Relaxed structures from a DFT study of an O vacancy near the interface of Al2O3 on GaN(0001)

They can include metastable forms and reference structures, such as a clean host or a free molecule. Learned potentials proposed many of the starting structures, and made any amorphous part.

A periodic cell (Al52Ga75H4N75O78, charge +2), relaxed in r2SCAN:
284
Lattice="11.4785 0 0 -0.4415 11.47 0 -0.3313 -0.3754 23.6772" pbc="T T T"
N 7.879 5.483 0.033
N 0.814 10.08 0.036
N 8.756 2.436 0.096
N 2.545 3.994 0.097
N 10.974 4.777 0.096
N 6.553 0.16 0.237
N 0.352 1.68 0.189
N 4.771 6.251 0.175
N 6.98 8.537 0.159
N 3.922 9.35 0.213
N 1.7 7.058 0.258
N 10.065 7.825 0.279
N 9.173 10.881 0.269
Ga 5.176 1.476 0.679
Ga 2.171 2.184 0.706
Ga 7.374 3.727 0.663
Ga 8.315 0.719 0.845
Ga 10.488 3.009 0.752
Ga 4.329 4.459 0.756
Ga 1.231 5.239 0.794
Ga 9.598 5.995 0.784
Ga 6.575 6.737 0.779
Ga 3.495 7.558 0.827
Ga 0.355 8.354 0.834
Ga 5.688 9.818 0.837
Ga 2.559 10.62 0.751
Ga 10.98 11.333 0.79
Ga 8.704 9.074 0.877
N 5.181 1.457 2.672
N 2.107 2.215 2.682
N 10.495 2.989 2.713
N 7.391 3.743 2.671
N 4.304 4.506 2.721
N 1.221 5.284 2.744
N 9.608 6.036 2.745
N 6.526 6.804 2.74
N 2.535 10.639 2.719
N 10.948 11.39 2.739
N 8.284 0.704 2.778
N 3.432 7.579 2.767
N 0.348 8.353 2.773
N 8.72 9.108 2.807
N 5.645 9.871 2.777
Ga 3.427 0.952 3.344
Ga 0.341 1.715 3.349
Ga 5.635 3.233 3.328
Ga 2.539 3.996 3.35
Ga 7.837 5.516 3.35
Ga 6.503 0.204 3.37
Ga 8.719 2.5 3.358
Ga 10.931 4.769 3.37
Ga 4.758 6.293 3.357
Ga 1.663 7.068 3.39
Ga 10.053 7.823 3.386
Ga 6.954 8.588 3.407
Ga 3.862 9.377 3.374
Ga 0.787 10.134 3.404
Ga 9.174 10.902 3.395
N 6.492 0.223 5.333
N 3.4 0.969 5.317
N 0.314 1.727 5.32
N 8.709 2.504 5.327
N 5.615 3.262 5.298
N 2.511 4.024 5.321
N 10.911 4.789 5.331
N 7.822 5.557 5.312
N 4.733 6.336 5.32
N 1.634 7.096 5.349
N 3.837 9.403 5.339
N 10.04 7.854 5.351
N 6.944 8.632 5.36
N 0.757 10.15 5.362
N 9.159 10.921 5.356
Ga 5.158 1.491 5.947
Ga 2.072 2.237 5.947
Ga 7.378 3.779 5.934
Ga 4.288 4.544 5.906
Ga 9.582 6.07 5.948
Ga 6.506 6.839 5.942
Ga 3.403 7.615 5.946
Ga 11.359 -0.046 5.995
Ga 8.262 0.72 5.963
Ga 10.475 3.006 5.956
Ga 1.188 5.312 5.957
Ga 0.316 8.374 5.998
Ga 8.721 9.137 5.977
Ga 5.605 9.911 5.959
Ga 2.51 10.669 5.989
N 8.246 0.726 7.94
N 5.124 1.519 7.918
N 2.042 2.25 7.92
N 10.461 3.019 7.929
N 7.364 3.802 7.895
N 4.265 4.581 7.863
N 1.157 5.345 7.934
N 9.56 6.093 7.908
N 6.5 6.882 7.902
N 3.379 7.651 7.911
N 8.725 9.162 7.945
N 5.581 9.945 7.925
N 11.349 -0.037 7.979
N 0.301 8.403 7.982
N 2.47 10.691 7.972
Ga 8.681 2.522 8.525
Ga 5.587 3.314 8.485
Ga 2.498 4.048 8.457
Ga 10.852 4.818 8.543
Ga 7.802 5.588 8.531
Ga 4.72 6.376 8.459
Ga 6.939 8.687 8.509
Ga 6.458 0.264 8.55
Ga 3.368 1 8.575
Ga 0.285 1.743 8.585
Ga 1.63 7.131 8.563
Ga 10.015 7.852 8.587
Ga 3.816 9.434 8.555
Ga 9.143 10.944 8.604
Ga 0.724 10.169 8.667
N 5.556 3.375 10.446
N 2.485 4.054 10.397
N 4.717 6.419 10.401
N 6.402 0.333 10.525
N 8.656 2.544 10.475
N 10.809 4.829 10.525
N 7.764 5.602 10.504
N 6.951 8.759 10.456
N 3.792 9.48 10.524
N 3.326 1.025 10.58
N 0.253 1.743 10.596
N 1.638 7.136 10.565
N 10.012 7.827 10.553
N 9.152 10.978 10.601
N 0.7 10.163 10.769
Ga 4.224 4.668 10.949
Ga 1.153 5.312 10.954
Ga 6.467 6.946 10.996
Ga 5.081 1.635 11.101
Ga 2.001 2.325 11.104
Ga 10.392 3.037 11.107
Ga 7.328 3.814 11.054
Ga 3.429 7.679 11.092
Ga 8.736 9.178 11.131
Ga 5.589 9.992 11.077
Ga 8.196 0.771 11.164
Ga 9.482 6.079 11.261
Ga 0.266 8.312 11.267
Ga 2.495 10.717 11.257
Ga 11.305 0.007 11.366
H 8.158 0.786 12.698
O 3.938 4.793 12.829
O 1.033 5.129 12.778
O 6.551 7.364 12.78
O 4.746 2.241 12.926
O 7.318 3.444 12.93
O 3.842 7.646 12.896
O 5.399 10.006 12.929
O 1.845 2.654 12.993
O 10.368 2.993 13.041
O 9.088 8.963 12.975
O 8.991 6.121 13.132
O 0.178 7.956 13.193
O 2.576 10.925 13.23
O -0.022 0.036 13.526
Al 3.377 3.232 13.59
Al 8.102 7.625 13.608
Al 0.433 3.697 13.759
Al 5.344 8.332 13.823
Al 8.752 2.825 13.904
Al 5.867 3.19 13.948
Al 3.841 6.211 13.91
Al 0.757 6.439 13.911
Al 4.205 10.754 13.996
Al 10.476 8.96 14.3
Al 1.162 11.176 14.36
O 8.641 1.188 14.701
O -0.379 5.32 14.712
O 2.309 6.287 14.787
Al 10.207 0.355 14.943
Al 9.31 5.676 14.949
O 6.994 8.481 14.853
O 5.265 0.588 15.024
O 4.401 3.733 14.984
O 5.087 6.785 14.974
O 4.311 9.356 15.043
O 9.066 3.913 15.199
O 9.663 7.548 15.163
O 0.592 9.673 15.204
O 6.834 2.791 15.324
O 9.422 10.143 15.267
O 1.044 3.41 15.41
O 2.122 0.786 15.626
Al 7 0.985 15.597
O 7.511 5.779 15.626
Al 7.968 9.476 15.988
Al 6.496 7.166 16.123
O 10.826 1.269 16.331
Al 7.594 4.087 16.395
Al -0.054 4.736 16.434
O 7.041 10.871 16.424
Al 1.058 1.938 16.58
Al 2.329 6.44 16.573
Al 4.552 0.851 16.696
Al 4.049 9.079 16.737
Al 4.421 3.983 16.758
O 2.491 8.199 16.811
O 9.741 5.641 16.944
Al 0.969 9.209 16.902
O 0.713 6.178 16.997
Al 9.671 7.427 17.133
O 7.986 8.098 17.098
O 6.204 1.327 17.251
O 3.818 2.38 17.272
O 5.31 7.929 17.323
O 6.023 4.428 17.41
O 3.313 5.226 17.38
O 10.808 8.799 17.42
O 3.993 10.71 17.476
O -0.042 3.356 17.56
Al 9.911 2.254 17.734
O 8.652 3.546 17.767
Al 7.252 0.21 18.017
O 8.803 0.897 18.284
O 1.599 1.464 18.312
O 1.594 9.872 18.474
Al 9.168 5.098 18.684
Al 3.302 2.304 19.023
O 9.786 7.115 18.985
Al 5.102 7.61 19.066
Al 10.325 9.224 19.116
O 5.993 10.733 19.246
Al 1.572 -0.041 19.274
O 2.162 3.701 19.334
Al 5.946 4.579 19.253
O 8.722 10.004 19.328
O -0.581 10.94 19.284
O 10.588 2.052 19.438
Al 0.354 3.325 19.405
Al 2.967 5.299 19.399
O 4.69 5.951 19.428
O 1.746 6.63 19.447
O 3.786 8.782 19.362
Al 4.168 10.616 19.411
O 10.767 4.832 19.54
Al 9.898 0.41 19.615
O 3.502 0.568 19.62
Al 1.979 8.427 19.648
O 4.827 3.229 19.671
O 7.623 5.09 19.675
Al -0.127 6.579 19.793
O 6.526 8.016 19.933
Al 7.166 9.591 19.875
O 0.166 8.449 20.071
O 1.626 -0.302 21.144
O 9.277 0.571 21.323
O 6.753 2.052 21.311
O 0.571 3.49 21.331
O 3.071 5.101 21.322
O 4.035 10.572 21.342
O 3.422 2.258 21.541
O 5.848 4.747 21.497
O 2.084 8.641 21.465
Al 5.262 2.905 21.554
O 8.995 3.806 21.582
Al 7.654 5.09 21.64
O 10.844 6.288 21.551
O 7.276 9.693 21.634
Al 3.216 0.428 21.69
O 8.062 6.88 21.713
O 4.851 7.611 21.742
O 10.065 9.238 21.723
Al 0.507 9.562 21.769
Al 8.365 2.096 21.884
Al 2.258 3.607 21.893
Al 10.652 4.474 21.861
Al 6.66 8.016 21.906
Al 4.508 5.862 21.991
Al 3.697 8.969 22.048
Al 9.675 7.49 22.125
Al 8.787 10.444 22.128
H 0.015 1.297 22.844
H 6.252 -0.248 22.893
H 1.362 6.709 22.915
N 5.277 2.854 23.64
N 3.114 0.499 23.657

A periodic cell (Al52Ga75H4N75O78, charge +2), relaxed in r2SCAN:
284
Lattice="11.4785 0 0 -0.4415 11.47 0 -0.3313 -0.3754 23.6772" pbc="T T T"
N 3.431 0.91 -0.002
N 0.811 10.12 -0.002
N 8.771 2.461 0.127
N 2.559 3.998 0.075
N 10.98 4.805 0.122
N 7.899 5.508 0.064
N 6.556 0.179 0.225
N 0.347 1.702 0.189
N 4.765 6.271 0.189
N 1.707 7.079 0.249
N 6.977 8.549 0.175
N 3.917 9.382 0.199
N 10.07 7.852 0.308
N 9.162 10.885 0.3
Ga 5.188 1.492 0.681
Ga 2.152 2.214 0.727
Ga 7.392 3.75 0.681
Ga 10.497 3.035 0.778
Ga 4.328 4.481 0.758
Ga 1.246 5.259 0.795
Ga 9.609 6.02 0.818
Ga 6.575 6.746 0.795
Ga 3.498 7.582 0.828
Ga 0.366 8.38 0.827
Ga 5.686 9.835 0.834
Ga 2.548 10.629 0.756
Ga 10.974 11.351 0.792
Ga 8.317 0.739 0.859
Ga 8.697 9.082 0.906
N 5.187 1.462 2.655
N 2.108 2.219 2.68
N 10.503 2.992 2.723
N 7.393 3.742 2.669
N 4.31 4.501 2.711
N 1.234 5.282 2.736
N 6.531 6.8 2.745
N 2.538 10.642 2.707
N 10.953 11.392 2.732
N 8.286 0.707 2.781
N 9.618 6.033 2.762
N 3.44 7.581 2.758
N 0.359 8.355 2.761
N 8.722 9.104 2.822
N 5.65 9.874 2.766
Ga 3.432 0.955 3.338
Ga 5.641 3.232 3.336
Ga 6.507 0.203 3.369
Ga 0.344 1.712 3.357
Ga 8.726 2.501 3.365
Ga 2.548 3.996 3.358
Ga 10.945 4.767 3.385
Ga 7.844 5.513 3.36
Ga 4.762 6.289 3.358
Ga 1.673 7.065 3.385
Ga 10.064 7.82 3.39
Ga 6.953 8.582 3.411
Ga 3.869 9.375 3.369
Ga 0.791 10.133 3.4
Ga 9.177 10.9 3.396
N 6.497 0.206 5.319
N 3.41 0.958 5.296
N 0.322 1.71 5.312
N 8.72 2.489 5.319
N 5.626 3.245 5.294
N 2.521 4.005 5.314
N 10.922 4.766 5.336
N 7.831 5.532 5.309
N 4.741 6.311 5.311
N 1.647 7.068 5.333
N 10.05 7.825 5.339
N 3.85 9.38 5.319
N 0.767 10.128 5.342
N 9.166 10.902 5.343
N 6.946 8.605 5.352
Ga 5.166 1.473 5.946
Ga 2.079 2.218 5.946
Ga 7.39 3.756 5.944
Ga 4.295 4.523 5.914
Ga 6.515 6.808 5.944
Ga 3.414 7.591 5.937
Ga 5.615 9.892 5.95
Ga 11.37 -0.066 5.982
Ga 8.27 0.704 5.953
Ga 10.483 2.982 5.969
Ga 1.2 5.287 5.963
Ga 9.589 6.041 5.956
Ga 0.327 8.344 5.978
Ga 8.729 9.11 5.957
Ga 2.526 10.651 5.957
N -0.11 -0.078 7.944
N 8.258 0.696 7.91
N 5.136 1.49 7.906
N 2.047 2.216 7.907
N 10.47 2.971 7.935
N 7.381 3.756 7.894
N 4.272 4.545 7.862
N 1.17 5.295 7.93
N 9.564 6.04 7.909
N 6.512 6.824 7.895
N 3.394 7.612 7.891
N 0.315 8.344 7.938
N 8.733 9.11 7.906
N 5.6 9.909 7.904
N 2.5 10.659 7.911
Ga 6.479 0.234 8.531
Ga 3.372 0.962 8.545
Ga 8.69 2.475 8.55
Ga 5.605 3.286 8.487
Ga 2.51 4.003 8.474
Ga 4.73 6.338 8.462
Ga 1.645 7.082 8.548
Ga 6.949 8.633 8.48
Ga 3.828 9.4 8.52
Ga 0.298 1.692 8.593
Ga 10.864 4.77 8.552
Ga 7.809 5.53 8.559
Ga 10.029 7.806 8.557
Ga 0.763 10.112 8.594
Ga 9.152 10.896 8.55
N 5.57 3.343 10.433
N 2.5 3.994 10.417
N 4.725 6.378 10.4
N 6.949 8.68 10.415
N 6.427 0.297 10.495
N 3.323 0.98 10.532
N 8.666 2.472 10.499
N 10.822 4.761 10.524
N 7.762 5.515 10.537
N 1.662 7.066 10.536
N 10.024 7.769 10.514
N 3.811 9.44 10.477
N 9.158 10.896 10.498
N 0.266 1.652 10.609
N 0.783 10.066 10.587
Ga 5.08 1.592 11.036
Ga 4.243 4.63 10.965
Ga 1.164 5.256 10.964
Ga 6.477 6.885 11.013
Ga 5.611 9.946 11.003
Ga 2.004 2.263 11.133
Ga 10.407 2.96 11.124
Ga 7.324 3.712 11.145
Ga 3.439 7.65 11.068
Ga 8.726 9.118 11.059
Ga 8.233 0.682 11.182
Ga 9.494 6.026 11.247
Ga 0.293 8.267 11.192
Ga 2.516 10.679 11.198
Ga -0.584 11.29 11.234
H 8.271 0.535 12.706
O 4.628 2.222 12.787
O 3.898 4.866 12.836
O 1.001 5.108 12.787
O 6.523 7.327 12.796
O 5.413 9.974 12.831
O 3.819 7.703 12.881
O 8.99 8.937 12.892
O 1.851 2.669 13.035
O 7.268 3.135 12.983
O -0.352 10.696 13.047
O 10.375 2.987 13.052
O 8.972 6.095 13.103
O 0.167 7.928 13.098
O 2.623 11.035 13.266
Al 3.418 3.295 13.515
Al 8.087 7.609 13.604
Al 0.427 3.675 13.776
Al 5.347 8.386 13.78
Al 3.836 6.28 13.891
Al 0.743 6.456 13.879
Al 4.342 10.878 13.902
Al 8.778 2.806 13.955
Al 10.47 9.119 14.014
Al 5.84 2.569 14.067
Al 1.014 11.008 14.148
O 5.745 0.753 14.565
O 8.779 1.2 14.745
O -0.383 5.402 14.738
O 2.298 6.289 14.766
O 6.992 8.545 14.832
Al 9.313 5.72 14.897
O 4.387 3.488 14.992
O 5.039 6.883 15
O 4.393 9.504 14.996
O 0.644 0.778 15.142
O 9.616 7.627 15.072
O 9.074 3.972 15.202
O 0.768 9.592 15.187
O 9.529 10.197 15.214
Al 10.304 0.443 15.319
O 6.907 2.777 15.468
O 0.863 3.414 15.489
O 7.514 5.852 15.605
Al 7.148 0.976 15.675
Al 8.07 9.496 15.912
Al 6.509 7.235 16.101
Al 7.589 4.164 16.367
Al -0.108 4.784 16.462
Al 2.33 6.424 16.541
O 7.28 10.925 16.526
Al 0.657 1.973 16.634
Al 4.091 9.055 16.634
Al 4.417 3.971 16.719
O 10.422 1.337 16.811
O 2.56 8.162 16.814
O 9.739 5.724 16.946
Al 1.014 9.139 16.865
O 0.725 6.202 17.032
Al 9.69 7.498 17.016
O 8.014 8.152 17.07
O 6.218 1.2 17.304
O 5.343 7.963 17.334
O 6.001 4.494 17.393
O 3.308 5.227 17.369
O 10.829 8.829 17.395
Al 4.531 0.884 17.536
O 3.855 2.497 17.492
O 4.014 10.595 17.47
O -0.116 3.44 17.677
O 8.574 3.724 17.843
O 1.568 1.222 17.991
Al 9.724 2.407 18.033
Al 7.325 0.147 18.122
O 1.604 9.84 18.462
O 8.602 1.116 18.708
Al 9.131 5.288 18.696
O 9.763 7.206 18.984
Al 1.432 -0.087 19.122
Al 5.102 7.615 19.055
Al 10.254 9.188 19.081
Al 5.987 4.671 19.203
O 3.916 0.699 19.267
Al 3.478 2.458 19.327
O 8.664 10.036 19.259
O 5.982 10.639 19.268
O -0.664 10.909 19.313
O 2.151 3.696 19.357
Al 2.946 5.332 19.361
O 4.676 5.965 19.425
Al 4.191 10.528 19.45
Al 0.315 3.454 19.475
O 1.718 6.641 19.482
O 3.78 8.74 19.46
O 10.654 2.087 19.591
O 10.704 4.928 19.581
Al 9.891 0.449 19.715
O 7.611 5.21 19.721
Al 1.966 8.432 19.657
O 4.976 3.324 19.821
Al -0.148 6.64 19.819
Al 7.175 9.527 19.881
O 6.521 7.964 19.963
O 0.146 8.492 20.067
O 1.682 -0.264 20.994
O 3.267 2.197 21.32
O 3.097 5.099 21.312
O 3.94 10.63 21.319
O 9.337 0.579 21.428
O 6.824 2.05 21.366
O 0.557 3.615 21.352
O 2.051 8.661 21.474
Al 5.432 3.01 21.625
O 9.002 3.855 21.608
O 5.891 4.833 21.604
O 10.851 6.357 21.585
O 7.276 9.691 21.634
Al 7.677 5.152 21.677
O 10.048 9.27 21.723
Al 0.484 9.591 21.716
Al 3.145 0.433 21.792
O 8.079 6.925 21.752
O 4.84 7.642 21.774
Al 8.43 2.124 21.923
Al 2.242 3.637 21.877
Al 10.637 4.553 21.908
Al 6.65 8.021 21.936
Al 4.504 5.894 22.01
Al 3.67 8.987 22.033
Al 9.677 7.539 22.164
Al 8.768 10.448 22.172
H -0.007 1.326 22.844
H 6.271 -0.215 22.882
H 1.366 6.732 22.906
N 5.27 2.872 23.615

A periodic cell (Al52Ga75H4N75O78, charge +1, net moment 1 μB), relaxed in r2SCAN:
284
Lattice="11.4785 0 0 -0.4415 11.47 0 -0.3313 -0.3754 23.6772" pbc="T T T"
N 7.87 5.503 0.044
N 0.804 10.098 0.032
N 8.746 2.458 0.115
N 2.54 4.007 0.109
N 10.96 4.799 0.103
N 6.547 0.176 0.237
N 0.345 1.693 0.193
N 4.763 6.269 0.153
N 6.97 8.557 0.161
N 3.914 9.372 0.199
N 1.695 7.069 0.251
N 10.053 7.844 0.303
N 9.162 10.887 0.306
Ga 5.169 1.49 0.675
Ga 2.165 2.196 0.709
Ga 7.366 3.742 0.671
Ga 2.55 10.631 0.747
Ga 10.482 3.024 0.752
Ga 4.328 4.476 0.751
Ga 1.223 5.249 0.791
Ga 9.588 6.008 0.794
Ga 6.563 6.75 0.77
Ga 3.493 7.571 0.808
Ga 0.353 8.365 0.828
Ga 5.679 9.833 0.831
Ga 10.975 11.343 0.799
Ga 8.307 0.738 0.854
Ga 8.69 9.083 0.895
N 5.187 1.444 2.669
N 2.115 2.202 2.681
N 10.504 2.977 2.712
N 7.399 3.731 2.675
N 4.313 4.493 2.715
N 1.228 5.266 2.738
N 9.615 6.018 2.749
N 6.533 6.789 2.731
N 2.542 10.625 2.714
N 10.957 11.377 2.745
N 8.289 0.695 2.782
N 3.442 7.564 2.751
N 0.358 8.337 2.768
N 8.724 9.092 2.817
N 5.651 9.858 2.768
Ga 3.435 0.938 3.34
Ga 0.351 1.704 3.349
Ga 5.645 3.218 3.326
Ga 2.55 3.981 3.347
Ga 7.844 5.501 3.35
Ga 4.766 6.274 3.349
Ga 6.51 0.188 3.363
Ga 8.73 2.489 3.361
Ga 10.943 4.752 3.375
Ga 1.674 7.045 3.376
Ga 10.061 7.803 3.379
Ga 6.957 8.568 3.4
Ga 3.871 9.358 3.363
Ga 0.798 10.115 3.399
Ga 9.178 10.886 3.39
N 6.514 0.179 5.318
N 3.421 0.933 5.311
N 0.339 1.695 5.314
N 8.736 2.467 5.324
N 5.641 3.22 5.292
N 2.536 3.983 5.313
N 10.937 4.747 5.334
N 7.845 5.514 5.306
N 4.756 6.286 5.305
N 1.658 7.038 5.328
N 10.057 7.804 5.334
N 6.961 8.585 5.346
N 3.862 9.355 5.324
N 9.175 10.88 5.344
N 0.782 10.104 5.353
Ga 5.188 1.446 5.935
Ga 7.405 3.737 5.939
Ga 4.312 4.496 5.91
Ga 6.528 6.79 5.936
Ga 3.424 7.558 5.924
Ga 5.634 9.866 5.945
Ga 11.378 -0.083 5.967
Ga 8.281 0.681 5.953
Ga 2.096 2.203 5.951
Ga 10.499 2.966 5.967
Ga 1.217 5.258 5.969
Ga 9.605 6.02 5.952
Ga 0.338 8.31 5.965
Ga 8.74 9.087 5.96
Ga 2.544 10.625 5.966
N -0.098 -0.096 7.931
N 8.272 0.665 7.917
N 5.174 1.445 7.895
N 2.081 2.198 7.927
N 10.501 2.953 7.937
N 7.408 3.735 7.894
N 4.307 4.502 7.86
N 1.203 5.257 7.947
N 9.596 6.015 7.907
N 6.533 6.808 7.883
N 3.409 7.559 7.874
N 0.333 8.297 7.925
N 8.752 9.084 7.916
N 5.626 9.875 7.902
N 2.531 10.622 7.951
Ga 3.421 0.954 8.53
Ga 8.721 2.448 8.536
Ga 5.635 3.234 8.485
Ga 2.559 3.986 8.514
Ga 7.833 5.523 8.545
Ga 4.757 6.297 8.46
Ga 6.969 8.603 8.504
Ga 3.876 9.32 8.498
Ga 0.749 10.07 8.541
Ga 6.5 0.189 8.555
Ga 0.324 1.669 8.592
Ga 10.893 4.75 8.571
Ga 1.669 7.047 8.562
Ga 10.048 7.778 8.568
Ga 9.169 10.872 8.557
N 5.629 3.24 10.419
N 4.757 6.324 10.371
N 6.965 8.655 10.441
N 6.456 0.226 10.528
N 8.716 2.441 10.482
N 2.585 3.974 10.478
N 7.797 5.528 10.507
N 1.682 7.025 10.546
N 10.051 7.753 10.523
N 3.856 9.319 10.475
N 0.772 10.016 10.542
N 9.19 10.877 10.509
N 3.39 0.947 10.563
N 0.312 1.629 10.597
N 10.86 4.749 10.555
Ga 2.535 10.595 10.853
Ga 4.371 4.563 11.027
Ga 1.21 5.217 11.002
Ga 5.159 1.536 11.143
Ga 2.053 2.243 11.139
Ga 10.449 2.938 11.125
Ga 7.385 3.726 11.057
Ga 6.478 6.846 11.056
Ga 3.468 7.524 11.147
Ga 8.748 9.094 11.073
Ga 5.622 9.891 11.081
Ga 8.267 0.659 11.18
Ga 0.318 8.218 11.227
Ga -0.547 11.271 11.245
Ga 9.508 6.026 11.282
H 8.263 0.568 12.714
O 4.874 4.824 12.787
O 1.175 5.014 12.837
O 6.517 7.384 12.807
O 7.347 3.385 12.893
O 3.804 7.372 12.95
O 9.007 8.944 12.902
O 5.226 9.918 12.899
O 4.774 2.076 12.983
O 1.849 2.421 13.04
O -0.295 10.653 13.036
O 10.426 3.001 13.051
O 8.959 6.143 13.116
O 0.215 7.871 13.119
Al 8.057 7.658 13.648
O 3.039 -0.061 13.707
Al 5.679 3.505 13.792
Al 0.554 3.574 13.767
Al 5.21 8.233 13.835
Al 3.264 1.797 13.912
Al 8.782 2.927 13.886
Al 0.874 6.405 13.906
Al 4.033 5.839 14.078
Al 10.47 9.09 14.056
Al 4.261 10.752 14.096
Al 0.9 11.039 14.28
O 8.689 1.341 14.732
O -0.369 5.46 14.732
O 2.385 6.207 14.833
Al 9.332 5.776 14.913
O 6.947 8.608 14.854
O 4.348 4.176 14.989
O 5.441 0.529 15.087
O 5.096 6.851 15.073
O 9.598 7.68 15.092
O 4.222 9.329 15.064
O 0.494 0.807 15.19
O 9.026 4.021 15.195
O 0.694 9.573 15.224
O 9.464 10.257 15.186
O 6.669 2.966 15.26
Al 10.161 0.505 15.384
O 0.821 3.41 15.503
Al 7.076 1.19 15.595
O 7.526 5.929 15.614
Al 7.999 9.59 15.924
Al 6.502 7.299 16.145
Al 7.516 4.224 16.336
Al -0.124 4.825 16.449
O 7.272 11.071 16.506
Al 2.335 6.428 16.585
Al 4.707 0.937 16.718
Al 0.583 2.022 16.674
Al 4.422 4.096 16.732
Al 4.028 9.107 16.772
O 10.341 1.381 16.87
O 9.73 5.773 16.939
O 2.512 8.174 16.899
Al 0.97 9.14 16.911
O 0.719 6.22 17.055
Al 9.641 7.549 17.055
O 7.983 8.243 17.09
O 3.904 2.444 17.24
O 6.307 1.456 17.271
O 5.997 4.575 17.43
O 5.326 8.026 17.382
O 10.78 8.876 17.423
O 3.286 5.253 17.492
O 3.997 10.786 17.461
O -0.171 3.492 17.681
O 8.526 3.772 17.81
O 1.582 1.392 18.05
Al 7.289 0.314 18.093
Al 9.669 2.472 18.085
O 1.58 9.892 18.461
Al 9.098 5.326 18.697
O 8.579 1.179 18.789
Al 3.307 2.362 18.94
O 9.735 7.205 18.99
Al 5.09 7.67 19.103
Al 10.286 9.297 19.108
Al 1.555 0.007 19.196
O 5.949 10.783 19.236
O 2.125 3.68 19.339
Al 5.926 4.65 19.256
O 8.694 10.109 19.339
O -0.603 11.011 19.288
Al 2.94 5.322 19.401
O 3.767 8.842 19.386
Al 4.13 10.68 19.401
Al 0.306 3.481 19.478
O 4.668 6.019 19.503
O 1.707 6.659 19.508
O 3.434 0.641 19.576
O 10.632 2.144 19.614
O 10.669 4.938 19.613
Al 1.961 8.462 19.647
Al 9.911 0.489 19.732
O 4.81 3.281 19.671
O 7.576 5.215 19.728
Al -0.164 6.664 19.819
Al 7.139 9.67 19.884
O 6.524 8.083 19.957
O 0.136 8.519 20.066
O 1.601 -0.253 21.122
O 6.735 2.067 21.345
O 3.057 5.121 21.32
O 3.996 10.64 21.325
O 9.327 0.612 21.444
O 0.57 3.632 21.359
O 5.83 4.763 21.525
O 2.062 8.688 21.463
O 3.421 2.29 21.574
Al 5.25 2.933 21.559
O 8.965 3.849 21.603
O 10.836 6.372 21.588
O 7.253 9.757 21.649
Al 3.175 0.476 21.692
Al 7.628 5.135 21.656
O 8.045 6.928 21.744
O 4.838 7.662 21.745
O 10.041 9.279 21.738
Al 0.489 9.61 21.754
Al 8.352 2.129 21.902
Al 2.257 3.642 21.909
Al 10.615 4.553 21.871
Al 6.648 8.067 21.906
Al 4.497 5.901 21.957
Al 3.678 9.021 22.029
Al 9.651 7.543 22.154
Al 8.771 10.473 22.171
H -0.003 1.298 22.849
H 6.254 -0.224 22.893
H 1.348 6.717 22.908
N 3.101 0.513 23.66
N 5.272 2.869 23.655
